Relaxed structures from a DFT study of SiHMe(OEt)2 adsorbed on bare Cu(111)

They can include metastable forms and reference structures, such as a clean host or a free molecule. Learned potentials proposed many of the starting structures, and made any amorphous part.

A slab (C5Cu108H14O2Si), relaxed in r2SCAN+rVV10 with the first 54 atoms held:
130
Lattice="13.0813 0 0 -6.5407 11.3288 0 0 0 30" pbc="T T F"
Cu 2.907 0 5
Cu 7.267 0 5
Cu 11.628 0 5
Cu 0.727 1.259 5
Cu 5.087 1.259 5
Cu 9.448 1.259 5
Cu -1.454 2.518 5
Cu 2.907 2.518 5
Cu 7.267 2.518 5
Cu 0.727 3.776 5
Cu 5.087 3.776 5
Cu 9.448 3.776 5
Cu -1.454 5.035 5
Cu 2.907 5.035 5
Cu 7.267 5.035 5
Cu -3.634 6.294 5
Cu 0.727 6.294 5
Cu 5.087 6.294 5
Cu -1.454 7.553 5
Cu 2.907 7.553 5
Cu 7.267 7.553 5
Cu -3.634 8.811 5
Cu 0.727 8.811 5
Cu 5.087 8.811 5
Cu -5.814 10.07 5
Cu -1.454 10.07 5
Cu 2.907 10.07 5
Cu 1.454 0 7.056
Cu 5.814 0 7.056
Cu 10.174 0 7.056
Cu -0.727 1.259 7.056
Cu 3.634 1.259 7.056
Cu 7.994 1.259 7.056
Cu 1.454 2.518 7.056
Cu 5.814 2.518 7.056
Cu 10.174 2.518 7.056
Cu -0.727 3.776 7.056
Cu 3.634 3.776 7.056
Cu 7.994 3.776 7.056
Cu -2.907 5.035 7.056
Cu 1.454 5.035 7.056
Cu 5.814 5.035 7.056
Cu -0.727 6.294 7.056
Cu 3.634 6.294 7.056
Cu 7.994 6.294 7.056
Cu -2.907 7.553 7.056
Cu 1.454 7.553 7.056
Cu 5.814 7.553 7.056
Cu -5.087 8.811 7.056
Cu -0.727 8.811 7.056
Cu 3.634 8.811 7.056
Cu -2.907 10.07 7.056
Cu 1.454 10.07 7.056
Cu 5.814 10.07 7.056
Cu 2.177 1.248 9.094
Cu 6.535 1.243 9.099
Cu 10.895 1.252 9.112
Cu -0.016 2.504 9.111
Cu 4.359 2.505 9.098
Cu 8.713 2.5 9.091
Cu 2.18 3.765 9.088
Cu 6.535 3.763 9.1
Cu 10.903 3.766 9.138
Cu -0.02 5.023 9.12
Cu 4.358 5.022 9.099
Cu 8.71 5.025 9.089
Cu -2.183 6.27 9.119
Cu 2.176 6.279 9.095
Cu 6.533 6.283 9.099
Cu -0.007 7.541 9.094
Cu 4.352 7.538 9.098
Cu 8.712 7.546 9.092
Cu -2.192 8.803 9.091
Cu 2.172 8.795 9.099
Cu 6.531 8.799 9.099
Cu -4.37 10.06 9.099
Cu -0.009 10.056 9.098
Cu 4.348 10.053 9.093
Cu -2.187 11.317 9.098
Cu 2.17 11.309 9.094
Cu 6.531 11.315 9.097
Cu 0.734 1.223 11.122
Cu 5.077 1.239 11.14
Cu 9.416 1.23 11.125
Cu 2.908 2.496 11.133
Cu 7.246 2.494 11.141
Cu 0.753 3.756 11.108
Cu 5.077 3.757 11.142
Cu 9.397 3.757 11.107
Cu 2.905 5.019 11.138
Cu 7.246 5.019 11.141
Cu 0.734 6.293 11.122
Cu 5.075 6.275 11.139
Cu 9.413 6.286 11.117
Cu 2.901 7.536 11.141
Cu 7.251 7.537 11.141
Cu -1.465 7.561 11.115
Cu -3.647 8.795 11.137
Cu 0.718 8.798 11.14
Cu 5.074 8.787 11.139
Cu 2.893 10.048 11.139
Cu 7.258 10.045 11.138
Cu -1.464 10.056 11.14
Cu -3.638 11.306 11.138
Cu 0.711 11.306 11.142
Cu 5.076 11.284 11.125
Cu 11.618 2.478 11.184
Cu -1.462 5.034 11.223
H 11.686 2.389 12.94
O -1.473 4.852 13.414
H -2.063 6.799 13.612
H 0.445 6.686 13.747
H 1.113 3.525 13.833
H 0.815 1.034 13.905
Si -1.613 3.347 14.104
H 9.028 3.38 14.233
C -1.551 6.053 14.229
H 2.446 1.504 14.386
C -0.177 6.523 14.633
C 1.393 1.557 14.674
C 0.958 2.997 14.787
C 9.835 3.08 14.906
H 9.704 2.022 15.142
H -2.182 5.851 15.101
O -0.425 3.079 15.18
H -0.254 7.472 15.166
H 0.317 5.797 15.279
H 1.534 3.527 15.55
H 1.258 1.036 15.623
H 9.746 3.645 15.836

A slab (C5Cu108H14O2Si), relaxed in r2SCAN+rVV10 with the first 54 atoms held:
130
Lattice="13.0813 0 0 -6.5407 11.3288 0 0 0 30" pbc="T T F"
Cu 2.907 0 5
Cu 7.267 0 5
Cu 11.628 0 5
Cu 0.727 1.259 5
Cu 5.087 1.259 5
Cu 9.448 1.259 5
Cu -1.454 2.518 5
Cu 2.907 2.518 5
Cu 7.267 2.518 5
Cu 0.727 3.776 5
Cu 5.087 3.776 5
Cu 9.448 3.776 5
Cu -1.454 5.035 5
Cu 2.907 5.035 5
Cu 7.267 5.035 5
Cu -3.634 6.294 5
Cu 0.727 6.294 5
Cu 5.087 6.294 5
Cu -1.454 7.553 5
Cu 2.907 7.553 5
Cu 7.267 7.553 5
Cu -3.634 8.811 5
Cu 0.727 8.811 5
Cu 5.087 8.811 5
Cu -5.814 10.07 5
Cu -1.454 10.07 5
Cu 2.907 10.07 5
Cu 1.454 0 7.056
Cu 5.814 0 7.056
Cu 10.174 0 7.056
Cu -0.727 1.259 7.056
Cu 3.634 1.259 7.056
Cu 7.994 1.259 7.056
Cu 1.454 2.518 7.056
Cu 5.814 2.518 7.056
Cu 10.174 2.518 7.056
Cu -0.727 3.776 7.056
Cu 3.634 3.776 7.056
Cu 7.994 3.776 7.056
Cu -2.907 5.035 7.056
Cu 1.454 5.035 7.056
Cu 5.814 5.035 7.056
Cu -0.727 6.294 7.056
Cu 3.634 6.294 7.056
Cu 7.994 6.294 7.056
Cu -2.907 7.553 7.056
Cu 1.454 7.553 7.056
Cu 5.814 7.553 7.056
Cu -5.087 8.811 7.056
Cu -0.727 8.811 7.056
Cu 3.634 8.811 7.056
Cu -2.907 10.07 7.056
Cu 1.454 10.07 7.056
Cu 5.814 10.07 7.056
Cu 2.172 1.246 9.099
Cu 6.531 1.239 9.091
Cu 10.894 1.243 9.092
Cu -0.006 2.506 9.094
Cu 4.353 2.502 9.098
Cu 8.717 2.514 9.12
Cu 2.178 3.763 9.099
Cu 6.531 3.76 9.091
Cu 10.877 3.762 9.121
Cu -0.001 5.021 9.088
Cu 4.354 5.023 9.098
Cu 8.723 5.02 9.14
Cu -2.195 6.283 9.108
Cu 2.179 6.281 9.097
Cu 6.532 6.284 9.092
Cu -0.003 7.538 9.093
Cu 4.354 7.541 9.1
Cu 8.716 7.533 9.114
Cu -2.19 8.799 9.098
Cu 2.172 8.797 9.099
Cu 6.531 8.803 9.095
Cu -4.372 10.061 9.094
Cu -0.01 10.053 9.097
Cu 4.351 10.058 9.1
Cu -2.19 11.313 9.098
Cu 2.168 11.312 9.091
Cu 6.532 11.319 9.099
Cu 0.719 1.237 11.14
Cu 5.069 1.235 11.137
Cu 9.441 1.213 11.117
Cu 2.896 2.497 11.139
Cu 7.233 2.485 11.113
Cu 11.63 2.482 11.123
Cu 0.725 3.752 11.135
Cu 5.064 3.754 11.138
Cu -1.432 5.014 11.101
Cu 2.895 5.015 11.141
Cu 7.217 5.02 11.11
Cu 0.726 6.277 11.131
Cu 5.065 6.278 11.142
Cu 2.895 7.533 11.14
Cu 7.238 7.541 11.127
Cu -1.444 7.552 11.121
Cu -3.644 8.818 11.127
Cu 0.721 8.795 11.142
Cu 5.071 8.795 11.141
Cu 2.894 10.046 11.139
Cu -1.461 10.056 11.142
Cu 7.254 10.053 11.137
Cu -3.646 11.315 11.14
Cu 0.715 11.304 11.133
Cu 5.078 11.305 11.141
Cu 9.431 3.74 11.23
Cu 9.442 6.296 11.185
H -3.436 6.383 12.937
O 9.319 3.941 13.438
H 7.28 2.171 13.566
H 9.771 1.97 13.725
H -0.929 5.979 13.682
H -0.983 3.503 13.985
Si 9.408 5.454 14.121
C 9.231 2.752 14.27
H 0.59 4.157 14.434
H 7 5.763 14.435
C 7.798 2.353 14.515
C -0.468 4.14 14.709
C -1.02 5.546 14.69
C 7.89 5.935 15.044
H 7.768 1.426 15.091
H 7.248 3.121 15.061
O -2.394 5.586 15.109
H 9.767 2.942 15.205
H 7.932 6.996 15.296
H -0.471 6.194 15.376
H -0.563 3.698 15.702
H 7.796 5.371 15.975

A slab (C5Cu108H14O2Si), relaxed in r2SCAN+rVV10 with the first 54 atoms held:
130
Lattice="13.0813 0 0 -6.5407 11.3288 0 0 0 30" pbc="T T F"
Cu 2.907 0 5
Cu 7.267 0 5
Cu 11.628 0 5
Cu 0.727 1.259 5
Cu 5.087 1.259 5
Cu 9.448 1.259 5
Cu -1.454 2.518 5
Cu 2.907 2.518 5
Cu 7.267 2.518 5
Cu 0.727 3.776 5
Cu 5.087 3.776 5
Cu 9.448 3.776 5
Cu -1.454 5.035 5
Cu 2.907 5.035 5
Cu 7.267 5.035 5
Cu -3.634 6.294 5
Cu 0.727 6.294 5
Cu 5.087 6.294 5
Cu -1.454 7.553 5
Cu 2.907 7.553 5
Cu 7.267 7.553 5
Cu -3.634 8.811 5
Cu 0.727 8.811 5
Cu 5.087 8.811 5
Cu -5.814 10.07 5
Cu -1.454 10.07 5
Cu 2.907 10.07 5
Cu 1.454 0 7.056
Cu 5.814 0 7.056
Cu 10.174 0 7.056
Cu -0.727 1.259 7.056
Cu 3.634 1.259 7.056
Cu 7.994 1.259 7.056
Cu 1.454 2.518 7.056
Cu 5.814 2.518 7.056
Cu 10.174 2.518 7.056
Cu -0.727 3.776 7.056
Cu 3.634 3.776 7.056
Cu 7.994 3.776 7.056
Cu -2.907 5.035 7.056
Cu 1.454 5.035 7.056
Cu 5.814 5.035 7.056
Cu -0.727 6.294 7.056
Cu 3.634 6.294 7.056
Cu 7.994 6.294 7.056
Cu -2.907 7.553 7.056
Cu 1.454 7.553 7.056
Cu 5.814 7.553 7.056
Cu -5.087 8.811 7.056
Cu -0.727 8.811 7.056
Cu 3.634 8.811 7.056
Cu -2.907 10.07 7.056
Cu 1.454 10.07 7.056
Cu 5.814 10.07 7.056
Cu 2.173 1.247 9.102
Cu 6.526 1.245 9.115
Cu 10.897 1.246 9.098
Cu -0.008 2.507 9.098
Cu 4.358 2.495 9.123
Cu 8.718 2.504 9.094
Cu 2.172 3.766 9.098
Cu 6.533 3.764 9.097
Cu 10.893 3.764 9.099
Cu -0.009 5.024 9.098
Cu 4.349 5.026 9.094
Cu 8.713 5.02 9.099
Cu -2.191 6.279 9.098
Cu 2.17 6.283 9.099
Cu 6.531 6.28 9.099
Cu -0.01 7.539 9.098
Cu 4.351 7.54 9.099
Cu 8.709 7.534 9.097
Cu -2.193 8.794 9.093
Cu 2.174 8.799 9.099
Cu 6.531 8.794 9.097
Cu -4.37 10.052 9.093
Cu -0.008 10.058 9.099
Cu 4.353 10.056 9.099
Cu -2.184 11.323 9.116
Cu 2.176 11.317 9.097
Cu 6.534 11.314 9.098
Cu 0.703 1.241 11.13
Cu 9.44 1.24 11.138
Cu 2.881 2.509 11.137
Cu 7.275 2.514 11.121
Cu 11.613 2.5 11.137
Cu 0.709 3.762 11.137
Cu 5.077 3.779 11.123
Cu 9.44 3.76 11.142
Cu -1.467 5.016 11.139
Cu 2.893 5.021 11.137
Cu 7.259 5.023 11.139
Cu 0.714 6.275 11.14
Cu 5.075 6.281 11.14
Cu 9.435 6.273 11.141
Cu -1.467 7.525 11.137
Cu 2.895 7.533 11.141
Cu 7.254 7.532 11.142
Cu -3.651 8.783 11.133
Cu 0.719 8.784 11.135
Cu 5.075 8.791 11.139
Cu -1.467 10.026 11.118
Cu 2.901 10.047 11.142
Cu 7.247 10.043 11.133
Cu -3.666 11.297 11.122
Cu 0.734 11.295 11.128
Cu 5.074 11.308 11.138
Cu 5.077 1.239 11.203
H 5.319 1.003 12.873
H -3.95 11.314 13.474
H 0.821 1.719 13.77
H 0.269 10.685 13.834
H -1.977 9.59 13.891
H 5.151 3.969 14.015
Si 4.982 1.538 14.285
H 6.742 3.241 14.289
C 2.475 0.523 14.435
H -0.711 8.46 14.371
H 0.359 0.183 14.524
O 3.37 1.636 14.46
C 1.06 1.019 14.578
C 5.691 3.207 14.583
C -1.23 9.377 14.664
C -0.244 10.513 14.792
O 5.654 0.389 15.22
H -3.801 11.153 15.235
H 0.924 1.537 15.529
H 0.522 10.288 15.537
H 5.62 3.452 15.645
H -1.748 9.202 15.609

A slab (C5Cu108H14O2Si), relaxed in r2SCAN+rVV10 with the first 54 atoms held:
130
Lattice="13.0813 0 0 -6.5407 11.3288 0 0 0 30" pbc="T T F"
Cu 2.907 0 5
Cu 7.267 0 5
Cu 11.628 0 5
Cu 0.727 1.259 5
Cu 5.087 1.259 5
Cu 9.448 1.259 5
Cu -1.454 2.518 5
Cu 2.907 2.518 5
Cu 7.267 2.518 5
Cu 0.727 3.776 5
Cu 5.087 3.776 5
Cu 9.448 3.776 5
Cu -1.454 5.035 5
Cu 2.907 5.035 5
Cu 7.267 5.035 5
Cu -3.634 6.294 5
Cu 0.727 6.294 5
Cu 5.087 6.294 5
Cu -1.454 7.553 5
Cu 2.907 7.553 5
Cu 7.267 7.553 5
Cu -3.634 8.811 5
Cu 0.727 8.811 5
Cu 5.087 8.811 5
Cu -5.814 10.07 5
Cu -1.454 10.07 5
Cu 2.907 10.07 5
Cu 1.454 0 7.056
Cu 5.814 0 7.056
Cu 10.174 0 7.056
Cu -0.727 1.259 7.056
Cu 3.634 1.259 7.056
Cu 7.994 1.259 7.056
Cu 1.454 2.518 7.056
Cu 5.814 2.518 7.056
Cu 10.174 2.518 7.056
Cu -0.727 3.776 7.056
Cu 3.634 3.776 7.056
Cu 7.994 3.776 7.056
Cu -2.907 5.035 7.056
Cu 1.454 5.035 7.056
Cu 5.814 5.035 7.056
Cu -0.727 6.294 7.056
Cu 3.634 6.294 7.056
Cu 7.994 6.294 7.056
Cu -2.907 7.553 7.056
Cu 1.454 7.553 7.056
Cu 5.814 7.553 7.056
Cu -5.087 8.811 7.056
Cu -0.727 8.811 7.056
Cu 3.634 8.811 7.056
Cu -2.907 10.07 7.056
Cu 1.454 10.07 7.056
Cu 5.814 10.07 7.056
Cu 2.173 1.244 9.091
Cu 6.534 1.244 9.098
Cu 10.891 1.241 9.09
Cu -0.003 2.514 9.114
Cu 4.36 2.506 9.091
Cu 8.713 2.497 9.091
Cu 2.165 3.764 9.112
Cu 6.538 3.762 9.098
Cu 10.898 3.77 9.113
Cu 4.361 5.022 9.09
Cu 8.712 5.021 9.092
Cu -2.183 6.273 9.111
Cu 2.166 6.281 9.111
Cu 6.536 6.282 9.098
Cu -0.004 7.535 9.108
Cu 4.357 7.538 9.094
Cu 8.712 7.546 9.09
Cu -2.193 8.806 9.088
Cu 2.172 8.798 9.098
Cu 6.532 8.798 9.098
Cu -4.372 10.061 9.098
Cu -0.011 10.06 9.094
Cu 4.35 10.053 9.098
Cu -2.189 11.319 9.099
Cu 2.171 11.312 9.098
Cu 6.527 11.312 9.09
Cu -0.009 5.02 9.163
Cu 0.72 1.21 11.114
Cu 5.083 1.235 11.141
Cu 9.433 1.234 11.138
Cu 2.924 2.473 11.112
Cu 7.253 2.493 11.138
Cu 11.604 2.473 11.115
Cu 9.409 3.744 11.117
Cu 5.084 3.752 11.138
Cu 2.932 5.017 11.11
Cu 7.25 5.014 11.139
Cu 5.084 6.277 11.139
Cu 9.403 6.287 11.111
Cu 7.249 7.537 11.14
Cu -1.484 7.565 11.106
Cu 2.916 7.55 11.129
Cu -3.653 8.797 11.138
Cu 0.719 8.82 11.128
Cu 5.079 8.795 11.141
Cu 7.254 10.046 11.139
Cu -1.467 10.058 11.138
Cu 2.899 10.056 11.143
Cu -3.644 11.303 11.14
Cu 0.717 11.314 11.141
Cu 5.074 11.302 11.136
Cu 0.737 3.726 11.2
Cu -1.504 5.013 11.2
Cu 0.729 6.308 11.184
H 0.772 6.422 13.03
O 0.95 3.962 13.442
O -1.421 5.186 13.482
H -3.23 6.125 13.618
H 2.1 2.313 13.723
H -0.306 1.608 13.758
H 9.527 3.642 13.8
Si 0.164 5.334 13.89
C 1.351 2.867 14.297
C -2.594 5.506 14.262
C 0.185 1.984 14.661
C 9.774 4.246 14.678
H -2.297 6.11 15.124
H 0.537 1.126 15.238
H 1.84 3.283 15.182
H 8.842 4.5 15.188
H -0.557 2.52 15.257
H 10.387 3.642 15.35
C 0.393 5.72 15.685
H 1.458 5.757 15.922
H -0.031 6.696 15.929
H -0.076 4.974 16.332

A slab (C5Cu108H14O2Si), relaxed in r2SCAN+rVV10 with the first 54 atoms held:
130
Lattice="13.0813 0 0 -6.5407 11.3288 0 0 0 30" pbc="T T F"
Cu 2.907 0 5
Cu 7.267 0 5
Cu 11.628 0 5
Cu 0.727 1.259 5
Cu 5.087 1.259 5
Cu 9.448 1.259 5
Cu -1.454 2.518 5
Cu 2.907 2.518 5
Cu 7.267 2.518 5
Cu 0.727 3.776 5
Cu 5.087 3.776 5
Cu 9.448 3.776 5
Cu -1.454 5.035 5
Cu 2.907 5.035 5
Cu 7.267 5.035 5
Cu -3.634 6.294 5
Cu 0.727 6.294 5
Cu 5.087 6.294 5
Cu -1.454 7.553 5
Cu 2.907 7.553 5
Cu 7.267 7.553 5
Cu -3.634 8.811 5
Cu 0.727 8.811 5
Cu 5.087 8.811 5
Cu -5.814 10.07 5
Cu -1.454 10.07 5
Cu 2.907 10.07 5
Cu 1.454 0 7.056
Cu 5.814 0 7.056
Cu 10.174 0 7.056
Cu -0.727 1.259 7.056
Cu 3.634 1.259 7.056
Cu 7.994 1.259 7.056
Cu 1.454 2.518 7.056
Cu 5.814 2.518 7.056
Cu 10.174 2.518 7.056
Cu -0.727 3.776 7.056
Cu 3.634 3.776 7.056
Cu 7.994 3.776 7.056
Cu -2.907 5.035 7.056
Cu 1.454 5.035 7.056
Cu 5.814 5.035 7.056
Cu -0.727 6.294 7.056
Cu 3.634 6.294 7.056
Cu 7.994 6.294 7.056
Cu -2.907 7.553 7.056
Cu 1.454 7.553 7.056
Cu 5.814 7.553 7.056
Cu -5.087 8.811 7.056
Cu -0.727 8.811 7.056
Cu 3.634 8.811 7.056
Cu -2.907 10.07 7.056
Cu 1.454 10.07 7.056
Cu 5.814 10.07 7.056
Cu 2.178 1.247 9.092
Cu 6.532 1.244 9.097
Cu 10.899 1.258 9.127
Cu -0.019 2.507 9.123
Cu 4.357 2.504 9.098
Cu 8.711 2.502 9.097
Cu 2.174 3.762 9.096
Cu 6.531 3.765 9.096
Cu 10.901 3.754 9.123
Cu -0.005 5.025 9.095
Cu 4.352 5.021 9.1
Cu 8.713 5.025 9.093
Cu -2.189 6.281 9.095
Cu 2.173 6.28 9.1
Cu 6.531 6.283 9.098
Cu -0.008 7.538 9.099
Cu 4.351 7.538 9.098
Cu 8.711 7.544 9.097
Cu -2.188 8.798 9.099
Cu 2.17 8.795 9.097
Cu 6.531 8.798 9.097
Cu -4.366 10.058 9.097
Cu -0.008 10.053 9.096
Cu 4.35 10.056 9.093
Cu -2.185 11.315 9.098
Cu 2.174 11.314 9.097
Cu 6.534 11.315 9.094
Cu 0.733 1.231 11.111
Cu 5.075 1.238 11.141
Cu 9.424 1.234 11.134
Cu 2.901 2.5 11.133
Cu 7.245 2.499 11.13
Cu 0.727 3.772 11.128
Cu 5.074 3.757 11.141
Cu 9.423 3.762 11.115
Cu -1.457 5.031 11.124
Cu 2.899 5.018 11.14
Cu 7.248 5.019 11.131
Cu 0.718 6.28 11.142
Cu 5.074 6.274 11.139
Cu 9.435 6.282 11.125
Cu -1.464 7.537 11.14
Cu 2.895 7.532 11.141
Cu 7.255 7.533 11.138
Cu -3.644 8.792 11.14
Cu 0.715 8.791 11.14
Cu 5.074 8.785 11.135
Cu -1.465 10.048 11.14
Cu 2.893 10.043 11.132
Cu 7.261 10.042 11.13
Cu -3.638 11.306 11.136
Cu 0.706 11.303 11.129
Cu 5.076 11.292 11.12
Cu 11.614 2.503 11.259
H 0.551 1.565 13.306
H 9.306 1.067 13.393
H 9.206 4.257 13.516
H 5.362 11.064 13.612
O -1.256 2.42 13.733
H -2.452 5.215 13.944
C -0.169 1.563 14.141
H 1.028 10.797 14.134
H 7.968 1.915 14.186
C 9.921 4.471 14.319
C 8.792 1.212 14.365
C 12.462 0.158 14.456
H 6.791 10.848 14.629
Si 10.769 2.942 14.913
C 1.735 11.212 14.858
H 0.341 2.02 14.996
H 2.556 10.503 14.98
H 9.354 4.919 15.14
H 11.819 0.129 15.337
O 9.703 1.766 15.31
H 7.768 0 15.816
H -1.519 3.159 16.143

The free adsorbate (C5H14O2Si), relaxed in r2SCAN+rVV10:
22
C5H14O2Si
Si -0.925 -0.56 -0.521
H -0.766 -1.42 -1.718
C -2.53 -0.83 0.361
H -2.632 -1.879 0.647
H -3.378 -0.567 -0.274
H -2.589 -0.236 1.275
C 2.079 -2.403 0.127
C 1.622 -0.964 0.226
O 0.241 -0.899 0.584
H 3.145 -2.45 -0.104
H 1.534 -2.927 -0.659
H 1.904 -2.921 1.071
H 2.184 -0.435 1.001
H 1.799 -0.436 -0.72
C 0.47 2.649 0.073
C -0.893 2.141 -0.346
O -0.779 0.954 -1.128
H 1.097 2.815 -0.804
H 0.967 1.929 0.724
H 0.374 3.594 0.613
H -1.52 1.962 0.536
H -1.405 2.882 -0.965

A slab (C5Cu108H14O2Si), relaxed in rev-vdW-DF2 with the first 54 atoms held:
130
Lattice="13.2553 0 0 -6.6277 11.4794 0 0 0 30.399" pbc="T T F"
Cu 2.946 0 5.066
Cu 7.364 0 5.066
Cu 11.783 0 5.066
Cu 0.737 1.276 5.066
Cu 5.155 1.276 5.066
Cu 9.574 1.276 5.066
Cu -1.473 2.551 5.066
Cu 2.946 2.551 5.066
Cu 7.364 2.551 5.066
Cu 0.737 3.826 5.066
Cu 5.155 3.826 5.066
Cu 9.574 3.826 5.066
Cu -1.473 5.102 5.066
Cu 2.946 5.102 5.066
Cu 7.364 5.102 5.066
Cu -3.682 6.378 5.066
Cu 0.737 6.378 5.066
Cu 5.155 6.378 5.066
Cu -1.473 7.654 5.066
Cu 2.946 7.654 5.066
Cu 7.364 7.654 5.066
Cu -3.682 8.928 5.066
Cu 0.737 8.928 5.066
Cu 5.155 8.928 5.066
Cu -5.891 10.204 5.066
Cu -1.473 10.204 5.066
Cu 2.946 10.204 5.066
Cu 1.473 0 7.15
Cu 5.891 0 7.15
Cu 10.309 0 7.15
Cu -0.737 1.276 7.15
Cu 3.682 1.276 7.15
Cu 8.1 1.276 7.15
Cu 1.473 2.551 7.15
Cu 5.891 2.551 7.15
Cu 10.309 2.551 7.15
Cu -0.737 3.826 7.15
Cu 3.682 3.826 7.15
Cu 8.1 3.826 7.15
Cu -2.946 5.102 7.15
Cu 1.473 5.102 7.15
Cu 5.891 5.102 7.15
Cu -0.737 6.378 7.15
Cu 3.682 6.378 7.15
Cu 8.1 6.378 7.15
Cu -2.946 7.654 7.15
Cu 1.473 7.654 7.15
Cu 5.891 7.654 7.15
Cu -5.155 8.928 7.15
Cu -0.737 8.928 7.15
Cu 3.682 8.928 7.15
Cu -2.946 10.204 7.15
Cu 1.473 10.204 7.15
Cu 5.891 10.204 7.15
Cu 2.203 1.26 9.212
Cu 6.619 1.256 9.219
Cu 11.037 1.264 9.23
Cu -0.019 2.533 9.229
Cu 4.413 2.534 9.217
Cu 8.827 2.53 9.211
Cu 2.206 3.811 9.207
Cu 6.619 3.809 9.219
Cu -0.022 5.085 9.238
Cu 4.413 5.085 9.218
Cu 8.824 5.088 9.208
Cu -2.215 6.35 9.237
Cu 2.203 6.358 9.213
Cu 6.617 6.362 9.219
Cu -0.009 7.638 9.212
Cu 4.408 7.635 9.218
Cu 8.826 7.641 9.212
Cu -2.223 8.915 9.21
Cu 2.199 8.908 9.218
Cu 6.616 8.911 9.218
Cu -4.43 10.189 9.218
Cu -0.011 10.186 9.218
Cu 4.404 10.183 9.213
Cu -2.218 11.463 9.217
Cu 2.197 11.456 9.213
Cu 6.615 11.461 9.215
Cu 11.046 3.813 9.256
Cu 0.737 1.234 11.269
Cu 5.141 1.249 11.289
Cu 9.54 1.24 11.274
Cu 2.941 2.522 11.282
Cu 7.34 2.521 11.291
Cu 11.769 2.506 11.328
Cu 0.755 3.798 11.257
Cu 5.14 3.8 11.291
Cu 9.522 3.802 11.256
Cu 2.939 5.078 11.288
Cu 7.34 5.079 11.291
Cu 0.739 6.367 11.269
Cu 5.139 6.351 11.289
Cu 9.539 6.361 11.268
Cu 2.935 7.629 11.291
Cu 7.345 7.63 11.29
Cu -1.488 7.652 11.263
Cu -3.699 8.905 11.287
Cu 0.723 8.907 11.289
Cu 5.138 8.897 11.289
Cu -1.488 10.182 11.29
Cu 2.928 10.175 11.289
Cu 7.35 10.173 11.288
Cu 0.717 11.45 11.292
Cu 5.14 11.431 11.277
Cu -3.692 11.45 11.287
Cu -1.483 5.092 11.37
H 11.773 2.482 13.158
O -1.459 4.93 13.65
H -1.976 6.912 13.796
H 1.124 3.471 14.007
H 0.535 6.703 14.005
H 0.833 0.979 14.216
Si -1.619 3.421 14.354
C -1.508 6.151 14.444
H 9.188 3.49 14.556
H 2.476 1.48 14.679
C -0.124 6.582 14.88
C 1.414 1.546 14.961
C 0.978 2.996 14.998
C 10.016 3.209 15.224
H -2.176 5.994 15.309
O -0.404 3.102 15.406
H -0.185 7.554 15.393
H 9.881 2.158 15.518
H 0.328 5.852 15.566
H 1.57 3.571 15.727
H 1.278 1.073 15.944
H 9.961 3.826 16.134
